Relaxed surfaces of LuZrN2 (R-3m)

Miller indices refer to the conventional cell with roughly a = 3.3 Å, c = 16.2 Å. A slab's termination, or an adsorbate's site, needn't be the most stable one. Unless it was free, the lattice is the bulk crystal's, which may come from another functional.

A (0001) slab with N2Zr beyond the crystal's formula (2 Lu, 6 N and 3 Zr atoms), relaxed in r2SCAN:
11
Lattice="3.2795 0 0 -1.6397 2.8401 0 0 0 28.6072" pbc="T T F"
N 0 0 7.936
Zr 0 1.893 8.659
N 1.64 0.947 10.346
Lu 0 0 11.458
N 0 1.893 13.095
Zr 1.64 0.947 14.304
N 0 0 15.513
Lu 0 1.893 17.149
N 1.64 0.947 18.261
Zr 0 0 19.948
N 0 1.893 20.671

A (0001) slab (4 Lu, 8 N and 4 Zr atoms), relaxed in r2SCAN:
16
Lattice="3.2795 0 0 0 5.6803 0 0 0 26.0102" pbc="T T F"
Lu 0 0.203 7.78
N 1.64 4.89 8.975
N 0 1.811 9.2
Zr 0 3.766 10.177
Zr 1.64 0.997 10.384
N 1.64 2.851 11.599
N 0 5.657 11.625
Lu 0 1.917 13.035
Lu 1.64 4.71 12.975
N 1.64 0.97 14.386
N 0 3.776 14.411
Zr 0 5.63 15.627
Zr 1.64 2.861 15.833
N 1.64 4.816 16.811
N 0 1.737 17.035
Lu 1.64 0.743 18.23

A (0001) slab with Lu beyond the crystal's formula (3 Lu, 4 N and 2 Zr atoms), relaxed in r2SCAN:
9
Lattice="3.2795 0 0 -1.6397 2.8401 0 0 0 26.0102" pbc="T T F"
Lu 0 0 7.651
N 0 1.893 9.011
Zr 1.64 0.947 10.286
N 0 0 11.629
Lu 0 1.893 13.005
N 1.64 0.947 14.382
Zr 0 0 15.724
N 0 1.893 16.999
Lu 1.64 0.947 18.359
